Relaxed structures from a DFT study of the I2 stacking fault on (0001) in a random wurtzite Zn0.917Mg0.083O alloy

They can include metastable forms and reference structures, such as a clean host or a free molecule. Learned potentials proposed many of the starting structures, and made any amorphous part.

The alloy (Mg6O72Zn66), relaxed in r2SCAN:
144
Lattice="9.7113 -5.6068 0 0 11.2137 0 1.6186 -0.9345 15.6465" pbc="T T T"
Zn 8.087 -4.666 0.31
Zn 6.475 -1.862 0.306
Zn 9.714 -1.868 0.315
Zn 1.61 0.932 0.309
Zn 4.855 0.928 0.311
Zn 8.108 0.933 0.318
Zn 3.238 3.734 0.31
Zn 6.473 3.75 0.316
Zn 9.71 3.746 0.31
Zn 1.634 6.542 0.311
Zn 4.841 6.545 0.308
Mg 3.235 9.341 0.306
O 8.091 -4.667 2.286
O 6.471 -1.865 2.285
O 9.716 -1.867 2.289
O 1.616 0.932 2.287
O 4.861 0.935 2.289
O 8.092 0.937 2.292
O 3.243 3.735 2.286
O 6.474 3.734 2.29
O 9.709 3.74 2.288
O 1.623 6.541 2.288
O 4.851 6.546 2.286
O 3.233 9.344 2.273
Zn 6.471 -3.734 2.916
Zn 9.711 -3.737 2.918
Zn 4.843 -0.935 2.918
Zn 8.093 -0.935 2.916
Zn 3.237 1.862 2.913
Mg 6.475 1.868 2.903
Zn 9.715 1.87 2.919
Zn 1.63 4.669 2.923
Zn 4.86 4.679 2.916
Zn 8.087 4.679 2.915
Zn 3.235 7.484 2.929
Zn 1.62 10.276 2.924
O 9.709 -3.736 4.898
O 1.618 -0.932 4.904
O 4.855 -0.935 4.9
O 8.102 -0.93 4.899
O 3.241 1.869 4.897
O 6.479 1.866 4.875
O 9.714 1.861 4.903
O 1.614 4.677 4.903
O 4.856 4.669 4.899
O 8.09 4.674 4.899
O 3.233 7.478 4.907
O 6.469 7.475 4.897
Zn 9.707 -5.605 5.529
Zn 4.854 -2.802 5.536
Zn 8.085 -2.799 5.524
Zn 3.238 0.002 5.534
Zn 6.477 0 5.526
Mg 9.713 -0.001 5.533
Zn 1.62 2.803 5.528
Zn 4.87 2.795 5.532
Zn 8.094 2.802 5.525
Zn 3.239 5.606 5.535
Zn 6.471 5.607 5.535
Zn 1.611 8.415 5.541
O 4.857 -2.802 7.517
O 8.091 -2.803 7.508
O 3.239 0.005 7.515
O 6.48 0 7.509
O 9.715 -0.004 7.501
O 1.627 2.808 7.512
O 4.849 2.807 7.511
O 8.093 2.799 7.508
O 3.239 5.595 7.519
O 6.466 5.606 7.517
O 9.706 5.607 7.51
O 1.619 8.411 7.527
Zn 3.244 -1.861 8.149
Zn 6.476 -1.867 8.145
Zn 9.711 -1.874 8.141
Zn 1.611 0.938 8.135
Zn 4.866 0.937 8.137
Zn 8.102 0.929 8.147
Mg 3.239 3.734 8.145
Zn 6.474 3.73 8.136
Zn 9.702 3.742 8.146
Zn 1.621 6.533 8.147
Zn 8.086 6.543 8.139
Zn 4.847 6.546 8.153
O 8.091 -4.671 10.115
O 6.476 -1.865 10.121
O 9.712 -1.874 10.117
O 1.619 0.931 10.114
O 4.861 0.937 10.116
O 8.097 0.935 10.119
O 3.236 3.731 10.108
O 6.472 3.736 10.115
O 9.716 3.733 10.121
O 1.617 6.545 10.123
O 4.85 6.544 10.136
O 3.233 9.342 10.124
Zn 3.244 0 10.74
Zn 9.715 -0.007 10.747
Zn 8.092 2.808 10.745
Zn 6.478 5.603 10.746
Zn 9.707 5.604 10.741
Mg 1.619 8.408 10.738
Zn 4.857 -2.789 10.759
Zn 8.093 -2.804 10.75
Zn 6.478 0.005 10.751
Zn 1.621 2.798 10.75
Zn 4.852 2.805 10.754
Zn 3.224 5.591 10.753
O 8.091 -2.806 12.725
O 3.237 0.003 12.719
O 6.477 0.005 12.727
O 9.71 -0.001 12.725
O 1.615 2.801 12.723
O 4.855 2.806 12.727
O 8.098 2.799 12.723
O 3.238 5.606 12.727
O 6.471 5.605 12.722
O 9.713 5.603 12.719
O 1.621 8.407 12.706
O 4.854 8.403 12.739
Zn 6.483 3.737 13.349
Mg 4.856 6.53 13.339
Zn 8.094 6.532 13.349
Zn 3.229 -1.865 13.355
Zn 6.474 -1.862 13.354
Zn 9.709 -1.87 13.354
Zn 1.617 0.933 13.351
Zn 4.854 0.936 13.354
Zn 8.095 0.935 13.365
Zn 3.229 3.738 13.352
Zn 9.72 3.733 13.353
Zn 1.617 6.542 13.354
O 3.242 -1.872 15.331
O 6.466 -1.874 15.332
O 9.715 -1.868 15.329
O 1.615 0.937 15.327
O 4.853 0.93 15.33
O 8.097 0.937 15.343
O 3.239 3.738 15.329
O 6.473 3.74 15.326
O 9.711 3.743 15.327
O 1.626 6.545 15.33
O 8.087 6.543 15.327
O 4.855 6.553 15.307

The alloy (Mg6O72Zn66), relaxed in r2SCAN:
144
Lattice="9.7113 -5.6068 0 0 11.2137 0 -1.6186 -0.9345 15.6471" pbc="T T T"
Zn 8.088 -4.666 0.311
Mg 3.235 -1.872 0.305
Zn 6.476 -1.86 0.309
Zn 1.61 0.932 0.308
Zn 4.856 0.929 0.313
Zn 8.106 0.933 0.318
Zn 0.002 3.739 0.312
Zn 3.238 3.735 0.31
Zn 6.473 3.752 0.314
Zn 1.633 6.543 0.308
Zn 4.842 6.546 0.306
Zn -0.002 9.352 0.311
O 8.093 -4.667 2.287
O 3.233 -1.869 2.271
O 6.474 -1.86 2.287
O 1.617 0.931 2.286
O 4.864 0.938 2.29
O 8.088 0.938 2.292
O 0.005 3.737 2.287
O 3.241 3.738 2.286
O 6.474 3.742 2.289
O 1.622 6.542 2.286
O 4.852 6.55 2.284
O -0.003 9.345 2.288
Zn 6.473 -3.73 2.914
Zn 1.62 -0.939 2.922
Zn 4.842 -0.935 2.92
Zn 8.103 -0.934 2.921
Zn 0.002 1.869 2.92
Zn 3.238 1.863 2.91
Mg 6.476 1.88 2.904
Zn 1.624 4.673 2.919
Zn 4.858 4.683 2.913
Zn 8.09 4.68 2.917
Zn 0.001 7.471 2.917
Zn 3.235 7.484 2.925
O 6.471 -3.736 4.896
O 1.617 -0.937 4.901
O 4.866 -0.93 4.901
O 8.087 -0.931 4.904
O 0.002 1.868 4.9
O 3.243 1.865 4.895
O 6.477 1.854 4.878
O 1.618 4.669 4.9
O 4.853 4.673 4.897
O 8.091 4.671 4.901
O -0.005 7.476 4.901
O 3.233 7.475 4.903
Zn 4.85 -2.8 5.527
Zn 8.092 -2.804 5.528
Zn -0.002 -0.001 5.533
Zn 3.239 -0.007 5.527
Mg 6.476 0.002 5.54
Zn 1.629 2.797 5.531
Zn 4.87 2.8 5.523
Zn 8.079 2.801 5.537
Zn 0.001 5.607 5.534
Zn 3.235 5.604 5.536
Zn 6.472 5.609 5.528
Zn 1.613 8.408 5.537
O 4.854 -2.803 7.51
O 8.101 -2.799 7.513
O 0.001 0.003 7.514
O 3.243 -0.002 7.511
O 6.477 -0.004 7.505
O 1.611 2.806 7.512
O 4.858 2.798 7.506
O 8.092 2.803 7.523
O 0.002 5.595 7.519
O 3.23 5.605 7.517
O 6.469 5.607 7.51
O 1.619 8.41 7.517
Zn 8.086 -4.669 8.135
Zn 3.238 -1.869 8.146
Zn 6.475 -1.875 8.143
Zn 1.628 0.936 8.136
Zn 4.864 0.93 8.149
Zn 8.096 0.926 8.148
Mg 0.002 3.734 8.145
Zn 3.238 3.728 8.134
Zn 6.466 3.742 8.146
Zn 4.85 6.542 8.139
Zn 0.005 9.351 8.147
Zn 1.61 6.544 8.153
O 8.093 -4.676 10.114
O 3.239 -1.866 10.122
O 6.475 -1.874 10.119
O 1.623 0.937 10.115
O 4.859 0.935 10.121
O 8.091 0.938 10.123
O -0.001 3.731 10.108
O 3.235 3.735 10.114
O 6.479 3.733 10.121
O 1.613 6.543 10.136
O 4.854 6.542 10.115
O -0.005 9.341 10.123
Zn 0.007 0 10.74
Zn 6.477 -0.007 10.748
Zn 4.854 2.809 10.746
Mg 8.093 2.802 10.739
Zn 3.241 5.602 10.746
Zn 6.47 5.604 10.741
Zn 4.855 -2.805 10.751
Zn 8.095 -2.809 10.751
Zn 3.24 0.005 10.752
Zn 1.615 2.805 10.754
Zn -0.014 5.591 10.753
Zn 1.619 8.424 10.759
O 4.854 -2.806 12.726
O 8.089 -2.806 12.724
O 0 0.002 12.719
O 3.239 0.005 12.727
O 6.472 -0.001 12.726
O 1.618 2.806 12.727
O 4.861 2.8 12.724
O 8.095 2.801 12.706
O 0.001 5.606 12.728
O 3.235 5.606 12.722
O 6.476 5.603 12.719
O 1.617 8.403 12.74
Zn 3.246 3.737 13.348
Mg 1.619 6.531 13.339
Zn 4.857 6.533 13.349
Zn 8.091 -4.674 13.351
Zn 3.238 -1.862 13.355
Zn 6.472 -1.87 13.354
Zn 1.617 0.936 13.355
Zn 4.858 0.935 13.365
Zn 8.091 0.935 13.354
Zn -0.008 3.738 13.352
Zn 6.483 3.733 13.353
Zn -0.008 9.349 13.355
O 8.09 -4.67 15.326
O 3.23 -1.873 15.332
O 6.478 -1.867 15.329
O 1.617 0.931 15.331
O 4.86 0.938 15.344
O 8.099 0.938 15.33
O 0.002 3.738 15.329
O 3.235 3.741 15.326
O 6.474 3.744 15.327
O 4.851 6.545 15.328
O 1.618 6.554 15.307
O 0.004 9.342 15.332

The alloy (Mg6O72Zn66), relaxed in r2SCAN:
144
Lattice="9.7113 -5.6068 0 0 11.2137 0 0 1.8689 15.6471" pbc="T T T"
Zn 6.474 -1.862 0.306
Zn 1.608 0.931 0.309
Zn 4.853 0.927 0.309
Zn 8.107 0.934 0.317
Zn 0.002 3.737 0.313
Zn 3.238 3.734 0.31
Zn 6.474 3.749 0.317
Zn 9.709 3.745 0.313
Zn 1.633 6.542 0.307
Zn 4.841 6.545 0.306
Zn 8.087 6.546 0.312
Mg 3.233 9.34 0.306
O 6.471 -1.863 2.285
O 1.613 0.93 2.288
O 4.854 0.933 2.286
O 8.09 0.939 2.291
O 0.003 3.737 2.288
O 3.241 3.735 2.286
O 6.476 3.733 2.292
O 9.708 3.736 2.291
O 1.625 6.54 2.284
O 4.853 6.546 2.284
O 8.09 6.546 2.288
O 3.231 9.342 2.273
Zn 4.841 -0.937 2.917
Zn 8.097 -0.932 2.912
Zn -0.001 1.869 2.922
Zn 3.233 1.862 2.912
Mg 6.467 1.864 2.9
Zn 1.624 4.671 2.917
Zn 4.861 4.678 2.911
Zn 8.089 4.682 2.922
Zn 0.007 7.466 2.92
Zn 3.237 7.482 2.927
Zn 6.471 7.483 2.915
Zn 1.618 10.273 2.926
O 4.853 -0.933 4.899
O 8.09 -0.93 4.896
O 0 1.871 4.903
O 3.239 1.868 4.897
O 6.49 1.877 4.874
O 9.707 1.874 4.903
O 1.622 4.674 4.898
O 4.862 4.669 4.895
O 8.096 4.663 4.905
O 3.238 7.475 4.904
O 6.471 7.479 4.897
O 1.615 10.281 4.906
Zn 8.09 -2.798 5.528
Zn 3.235 0.001 5.536
Zn 6.469 0.014 5.523
Zn 1.622 2.805 5.531
Zn 4.868 2.793 5.523
Mg 8.093 2.801 5.54
Zn 0.001 5.607 5.528
Zn 3.248 5.6 5.533
Zn 6.481 5.61 5.525
Zn 9.706 5.612 5.54
Zn 1.618 8.411 5.537
Zn 4.854 8.414 5.537
O 8.088 -2.802 7.509
O 3.239 0.001 7.517
O 6.473 0.002 7.506
O 1.622 2.808 7.513
O 4.864 2.802 7.506
O 8.096 2.799 7.505
O 0.008 5.612 7.512
O 3.23 5.61 7.513
O 6.475 5.603 7.509
O 1.62 8.399 7.521
O 4.849 8.411 7.518
O 0.001 11.215 7.527
Zn 6.469 -1.866 8.138
Zn 9.706 -1.866 8.134
Zn 1.626 0.942 8.148
Zn 4.858 0.935 8.146
Zn 8.094 0.929 8.143
Zn 3.249 3.74 8.135
Zn 6.483 3.734 8.148
Mg 1.62 6.537 8.146
Zn 4.856 6.534 8.136
Zn 8.085 6.546 8.146
Zn 0.002 9.338 8.149
Zn 3.229 9.349 8.154
O 6.473 -1.867 10.114
O 1.614 0.932 10.124
O 4.858 0.938 10.122
O 8.094 0.93 10.118
O 0 3.735 10.113
O 3.242 3.74 10.114
O 6.478 3.739 10.121
O 9.709 3.742 10.124
O 1.617 6.535 10.109
O 4.853 6.539 10.115
O 8.098 6.537 10.121
O 3.231 9.347 10.136
Zn 8.088 -2.805 10.74
Zn 1.626 2.804 10.739
Zn 8.096 2.797 10.748
Zn 6.473 5.612 10.746
Zn 4.86 8.407 10.746
Mg 0 11.213 10.739
Zn 3.238 0.015 10.759
Zn 6.474 -0.001 10.751
Zn 4.859 2.809 10.752
Zn 0.003 5.602 10.751
Zn 3.234 5.608 10.754
Zn 1.605 8.395 10.753
O 8.094 -2.807 12.719
O 3.235 -0.007 12.739
O 6.472 -0.003 12.726
O 9.708 -0.003 12.724
O 1.618 2.806 12.719
O 4.857 2.808 12.727
O 8.09 2.802 12.726
O 3.237 5.609 12.727
O 6.479 5.603 12.724
O 1.619 8.409 12.728
O 4.853 8.409 12.722
O 0.002 11.211 12.706
Zn 6.476 -1.878 13.349
Zn 4.865 6.54 13.349
Mg 3.237 9.334 13.338
Zn 9.709 -1.871 13.351
Zn 1.61 0.939 13.356
Zn 4.855 0.941 13.354
Zn 8.09 0.933 13.354
Zn 3.235 3.739 13.354
Zn 6.476 3.738 13.365
Zn 9.71 3.739 13.354
Zn 1.611 6.54 13.352
Zn 8.102 6.536 13.354
O 6.469 -1.867 15.327
O 9.707 -1.868 15.327
O 1.622 0.931 15.332
O 4.846 0.929 15.331
O 8.096 0.936 15.329
O 3.232 3.734 15.33
O 6.477 3.74 15.344
O 1.62 6.54 15.329
O 4.854 6.542 15.327
O 8.092 6.546 15.328
O 0.007 9.348 15.33
O 3.237 9.356 15.307

The alloy (Mg6O72Zn66), relaxed in r2SCAN:
144
Lattice="9.7113 -5.6068 0 0 11.2137 0 -1.6186 0.9345 15.6468" pbc="T T T"
Zn 8.087 -4.666 0.31
Zn 6.474 -1.861 0.306
Zn 1.609 0.932 0.307
Zn 4.853 0.928 0.309
Zn 8.105 0.933 0.329
Zn 0.002 3.739 0.312
Zn 3.237 3.735 0.31
Zn 6.472 3.751 0.314
Zn 1.634 6.542 0.309
Zn 4.841 6.546 0.304
Mg 3.235 9.342 0.305
Zn -0.002 9.352 0.311
O 8.091 -4.669 2.285
O 6.471 -1.864 2.285
O 1.613 0.931 2.284
O 4.854 0.936 2.286
O 8.085 0.94 2.307
O 0.003 3.737 2.287
O 3.238 3.739 2.286
O 6.471 3.739 2.288
O 1.624 6.543 2.285
O 4.852 6.549 2.281
O -0.002 9.346 2.288
O 3.233 9.345 2.271
Zn 6.472 -3.733 2.913
Zn 4.843 -0.934 2.917
Zn 8.097 -0.94 2.918
Zn -0.001 1.868 2.917
Zn 3.231 1.865 2.909
Mg 6.461 1.876 2.901
Zn 1.62 4.675 2.92
Zn 4.857 4.683 2.91
Zn 8.088 4.677 2.914
Zn 0.009 7.475 2.919
Zn 3.237 7.485 2.924
Zn 1.62 10.275 2.921
O 1.622 -0.935 4.895
O 4.858 -0.932 4.893
O 8.094 -0.928 4.894
O -0.001 1.864 4.892
O 3.235 1.871 4.888
O 6.477 1.867 4.868
O 1.614 4.678 4.895
O 4.854 4.674 4.888
O 8.093 4.666 4.892
O -0.005 7.472 4.896
O 3.241 7.48 4.896
O 6.477 7.472 4.889
Zn 3.242 -1.864 5.531
Zn 6.48 -1.873 5.517
Zn 1.62 0.934 5.524
Zn 4.86 0.946 5.518
Mg 8.082 0.94 5.51
Zn -0.006 3.73 5.523
Zn 3.233 3.741 5.52
Zn 6.468 3.728 5.518
Zn 4.859 6.54 5.523
Zn 8.092 6.533 5.524
Zn 1.622 6.553 5.529
Zn 0.005 9.341 5.525
O 3.237 -1.868 7.511
O 6.479 -1.869 7.501
O 1.622 0.933 7.504
O 4.859 0.935 7.501
O 8.106 0.924 7.482
O 0.001 3.746 7.506
O 3.237 3.74 7.502
O 6.476 3.734 7.5
O 1.609 6.54 7.512
O 4.858 6.542 7.503
O 8.095 6.534 7.504
O 0 9.339 7.509
Zn 4.861 -2.801 8.134
Zn 8.099 -2.81 8.129
Zn 0.007 -0.004 8.14
Zn 3.242 0.002 8.139
Zn 6.484 0.007 8.13
Zn 1.615 2.802 8.13
Zn 4.854 2.805 8.135
Zn 8.089 2.783 8.135
Mg -0.002 5.606 8.144
Zn 3.236 5.613 8.13
Zn 6.472 5.604 8.138
Zn 1.623 8.408 8.148
O 4.857 -2.803 10.115
O 8.095 -2.808 10.113
O 3.24 0.004 10.12
O 6.477 -0.003 10.112
O 1.622 2.806 10.114
O 4.86 2.804 10.115
O 8.091 2.808 10.117
O -0.002 5.601 10.109
O 3.236 5.605 10.114
O 6.485 5.598 10.118
O 1.614 8.412 10.136
O -0.007 11.207 10.122
Zn 4.858 -0.935 10.747
Zn 0.007 1.866 10.74
Zn 3.242 1.875 10.749
Zn 6.478 1.863 10.745
Zn 4.857 4.677 10.742
Zn 3.243 7.472 10.748
Zn 6.472 7.469 10.738
Zn 1.62 -0.92 10.756
Zn 8.094 -0.941 10.751
Zn 1.616 4.674 10.753
Mg 8.095 4.668 10.751
Zn -0.015 7.462 10.753
O 4.855 -0.936 12.723
O 8.088 -0.936 12.723
O 0 1.871 12.719
O 3.24 1.875 12.726
O 6.472 1.868 12.723
O 1.618 4.675 12.726
O 4.861 4.668 12.722
O 8.095 4.668 12.715
O -0.001 7.476 12.727
O 3.235 7.475 12.723
O 6.476 7.471 12.717
O 1.617 10.272 12.738
Zn 8.091 -2.805 13.349
Zn 3.246 5.606 13.347
Mg 1.618 8.4 13.337
Zn 4.859 8.403 13.347
Zn -0.006 0.005 13.357
Zn 3.238 0.007 13.352
Zn 6.471 0 13.356
Zn 1.617 2.805 13.353
Zn 4.859 2.804 13.366
Zn 8.09 2.801 13.36
Zn -0.008 5.607 13.351
Zn 6.481 5.602 13.355
O 4.85 -2.8 15.325
O 8.088 -2.801 15.325
O 0.004 -0.003 15.332
O 3.229 -0.004 15.329
O 6.477 0.004 15.331
O 1.615 2.801 15.328
O 4.86 2.805 15.345
O 8.097 2.805 15.335
O 0.001 5.607 15.327
O 3.234 5.609 15.325
O 6.473 5.612 15.328
O 1.617 8.423 15.305

The alloy (Mg6O72Zn66), relaxed in r2SCAN:
144
Lattice="9.7113 -5.6068 0 0 11.2137 0 0 -1.8689 15.6465" pbc="T T T"
Zn 8.087 -4.666 0.311
Mg 3.235 -1.873 0.305
Zn 6.474 -1.861 0.306
Zn 1.609 0.933 0.307
Zn 4.853 0.928 0.31
Zn 8.105 0.933 0.328
Zn 0.003 3.739 0.312
Zn 3.237 3.735 0.31
Zn 9.709 3.745 0.31
Zn 6.472 3.751 0.315
Zn 1.634 6.541 0.308
Zn 4.841 6.546 0.304
O 8.092 -4.668 2.286
O 3.234 -1.871 2.271
O 6.47 -1.865 2.285
O 1.615 0.932 2.284
O 4.855 0.937 2.288
O 8.086 0.939 2.306
O 0.004 3.737 2.287
O 3.239 3.738 2.286
O 6.472 3.738 2.29
O 9.71 3.738 2.288
O 1.625 6.541 2.285
O 4.853 6.549 2.281
Zn 6.472 -3.734 2.914
Zn 1.621 -0.938 2.918
Zn 4.843 -0.934 2.915
Zn 8.096 -0.94 2.916
Zn 0.001 1.868 2.919
Zn 3.232 1.865 2.912
Mg 6.463 1.875 2.903
Zn 1.622 4.673 2.92
Zn 4.857 4.683 2.911
Zn 8.089 4.678 2.913
Zn 0.009 7.473 2.916
Zn 3.238 7.484 2.924
O 6.474 -3.741 4.89
O 1.623 -0.936 4.892
O 4.857 -0.931 4.892
O 8.091 -0.928 4.893
O 0.002 1.866 4.893
O 3.236 1.873 4.891
O 6.483 1.864 4.87
O 9.708 1.863 4.894
O 1.616 4.673 4.895
O 4.857 4.674 4.89
O 8.095 4.668 4.891
O 3.24 7.477 4.897
Zn 8.093 -4.678 5.521
Zn 3.243 -1.867 5.526
Zn 6.477 -1.872 5.517
Zn 9.701 -1.87 5.522
Zn 1.622 0.929 5.526
Zn 4.863 0.947 5.518
Mg 8.09 0.937 5.514
Zn 3.24 3.745 5.527
Zn 6.471 3.727 5.516
Zn 1.619 6.546 5.527
Zn 4.857 6.54 5.528
Zn 0.007 9.339 5.519
O 8.096 -4.673 7.502
O 3.239 -1.87 7.506
O 6.473 -1.867 7.501
O 1.62 0.942 7.506
O 4.857 0.937 7.5
O 8.092 0.935 7.484
O 0.007 3.731 7.505
O 3.229 3.737 7.509
O 6.476 3.738 7.499
O 1.617 6.537 7.511
O 4.855 6.541 7.509
O 0.001 9.337 7.503
Zn 4.858 -2.803 8.14
Zn 8.092 -2.8 8.129
Zn 0.007 -0.007 8.128
Zn 3.237 0 8.13
Zn 6.478 0.004 8.137
Zn 9.699 -0.008 8.137
Mg 1.618 2.803 8.136
Zn 4.855 2.81 8.13
Zn 8.089 2.798 8.141
Zn 3.239 5.605 8.147
Zn 6.478 5.607 8.133
Zn 1.624 8.408 8.142
O 4.858 -2.8 10.121
O 8.094 -2.807 10.114
O 0.002 -0.004 10.113
O 3.241 0.003 10.114
O 6.478 0.001 10.116
O 9.708 0.008 10.119
O 1.616 2.799 10.103
O 4.854 2.802 10.114
O 8.102 2.795 10.12
O 3.232 5.608 10.135
O 6.475 5.607 10.114
O 1.61 8.405 10.124
Zn 6.476 -3.739 10.748
Zn 1.626 -0.936 10.74
Zn 4.86 -0.929 10.749
Zn 8.096 -0.94 10.746
Zn 0.002 1.864 10.748
Zn 6.474 1.874 10.744
Zn 4.861 4.669 10.748
Zn 8.09 4.668 10.738
Zn 3.233 1.872 10.751
Zn 1.602 4.659 10.75
Mg 0.001 7.473 10.754
Zn 3.238 7.49 10.757
O 6.473 -3.74 12.724
O 9.707 -3.74 12.721
O 1.619 -0.933 12.719
O 4.858 -0.929 12.726
O 8.09 -0.935 12.724
O 3.236 1.872 12.724
O 6.479 1.865 12.723
O 1.618 4.672 12.725
O 4.853 4.671 12.723
O 8.095 4.667 12.717
O 0.002 7.472 12.717
O 3.236 7.469 12.738
Zn 9.709 -5.608 13.349
Zn 1.61 2.803 13.35
Zn 4.864 2.802 13.347
Mg 3.236 5.596 13.337
Zn 6.477 5.598 13.347
Zn 4.857 -2.797 13.352
Zn 8.09 -2.804 13.355
Zn 3.236 0.002 13.352
Zn 6.477 0 13.366
Zn 9.709 -0.003 13.359
Zn 8.099 2.799 13.356
Zn 1.613 8.416 13.358
O 9.707 -5.604 15.325
O 4.848 -2.808 15.33
O 8.096 -2.8 15.33
O 3.234 -0.003 15.328
O 6.479 0.002 15.346
O 1.619 2.803 15.326
O 4.853 2.805 15.325
O 8.091 2.809 15.329
O 0.005 5.608 15.335
O 3.236 5.619 15.305
O 6.469 5.61 15.325
O 1.623 8.407 15.333

The alloy (Mg6O72Zn66), relaxed in r2SCAN:
144
Lattice="9.7113 -5.6068 0 0 11.2137 0 1.6186 0.9345 15.6466" pbc="T T T"
Zn 6.474 -1.861 0.306
Zn 9.714 -1.868 0.312
Zn 1.609 0.932 0.306
Zn 4.853 0.928 0.31
Zn 8.105 0.933 0.328
Zn 3.237 3.735 0.31
Zn 9.709 3.746 0.31
Zn 6.471 3.751 0.316
Zn 1.635 6.542 0.308
Zn 4.841 6.546 0.304
Zn 8.087 6.548 0.31
Mg 3.236 9.341 0.305
O 6.471 -1.864 2.285
O 9.715 -1.87 2.287
O 1.614 0.931 2.284
O 4.856 0.935 2.287
O 8.085 0.939 2.306
O 3.24 3.738 2.286
O 6.471 3.738 2.29
O 9.71 3.74 2.288
O 1.625 6.542 2.285
O 4.852 6.549 2.282
O 8.091 6.546 2.285
O 3.234 9.343 2.271
Zn 9.712 -3.739 2.917
Zn 4.843 -0.935 2.917
Zn 8.096 -0.941 2.918
Zn 3.232 1.863 2.909
Mg 6.463 1.875 2.903
Zn 9.72 1.868 2.915
Zn 1.623 4.673 2.918
Zn 4.857 4.683 2.914
Zn 8.088 4.678 2.913
Zn 3.238 7.484 2.926
Zn 6.472 7.48 2.913
Zn 1.622 10.275 2.92
O 9.714 -3.742 4.892
O 4.858 -0.934 4.894
O 8.093 -0.929 4.895
O 3.237 1.867 4.888
O 6.482 1.865 4.871
O 9.704 1.866 4.892
O 1.617 4.675 4.893
O 4.853 4.675 4.892
O 8.092 4.668 4.891
O 3.24 7.477 4.898
O 6.476 7.474 4.89
O 1.624 10.277 4.894
Zn 6.479 -1.873 5.521
Zn 9.708 -1.873 5.518
Zn 1.622 0.932 5.525
Zn 4.864 0.943 5.518
Mg 8.089 0.936 5.513
Zn 3.235 3.733 5.522
Zn 6.468 3.727 5.517
Zn 9.716 3.736 5.518
Zn 4.862 6.544 5.532
Zn 8.094 6.536 5.52
Zn 1.614 6.55 5.523
Zn 3.243 9.347 5.533
O 6.474 -1.868 7.506
O 9.715 -1.868 7.502
O 1.622 0.929 7.505
O 4.86 0.933 7.501
O 8.091 0.936 7.484
O 3.239 3.745 7.503
O 6.474 3.738 7.5
O 9.71 3.737 7.502
O 1.625 6.534 7.505
O 4.847 6.539 7.512
O 8.094 6.543 7.501
O 3.238 9.341 7.513
Zn 8.095 -2.801 8.133
Zn 3.246 0 8.142
Zn 6.481 0.003 8.141
Zn 9.705 0.007 8.132
Zn 1.624 2.8 8.129
Zn 4.853 2.802 8.13
Zn 8.092 2.799 8.137
Mg 3.236 5.604 8.137
Zn 6.474 5.61 8.129
Zn 9.707 5.607 8.138
Zn 1.612 8.4 8.136
Zn 4.861 8.408 8.148
O 8.093 -2.803 10.114
O 3.23 -0.005 10.123
O 6.476 0.004 10.121
O 9.711 -0.003 10.114
O 1.62 2.8 10.113
O 4.859 2.806 10.114
O 8.096 2.804 10.116
O 3.235 5.601 10.104
O 6.473 5.604 10.113
O 9.721 5.599 10.119
O 1.616 8.417 10.119
O 4.851 8.411 10.136
Zn 9.708 -3.743 10.738
Zn 8.094 -0.936 10.749
Zn 3.243 1.867 10.74
Zn 9.715 1.864 10.746
Zn 1.62 4.668 10.748
Zn 8.094 4.677 10.742
Zn 6.48 7.471 10.747
Zn 4.856 -0.92 10.757
Zn 6.478 1.875 10.75
Zn 4.852 4.675 10.751
Zn 3.221 7.462 10.751
Mg 1.62 10.276 10.753
O 9.713 -3.742 12.717
O 4.855 -0.941 12.738
O 8.092 -0.937 12.724
O 3.237 1.871 12.719
O 6.477 1.875 12.726
O 9.709 1.868 12.725
O 1.614 4.671 12.721
O 4.855 4.675 12.724
O 8.098 4.668 12.722
O 3.237 7.476 12.726
O 6.472 7.475 12.723
O 1.621 10.275 12.716
Zn 8.095 -2.812 13.347
Zn 1.617 2.802 13.349
Zn 6.483 5.605 13.347
Mg 4.855 8.4 13.337
Zn 3.231 0.005 13.357
Zn 6.475 0.007 13.352
Zn 9.709 0 13.355
Zn 4.854 2.806 13.353
Zn 8.096 2.804 13.366
Zn 3.229 5.607 13.35
Zn 9.718 5.603 13.355
Zn 1.616 8.407 13.359
O 8.087 -2.8 15.325
O 3.242 -0.003 15.332
O 6.466 -0.004 15.33
O 9.715 0.004 15.331
O 1.614 2.806 15.324
O 4.853 2.801 15.328
O 8.097 2.806 15.346
O 3.238 5.606 15.327
O 6.471 5.609 15.324
O 9.71 5.612 15.328
O 1.623 8.412 15.335
O 4.854 8.422 15.305
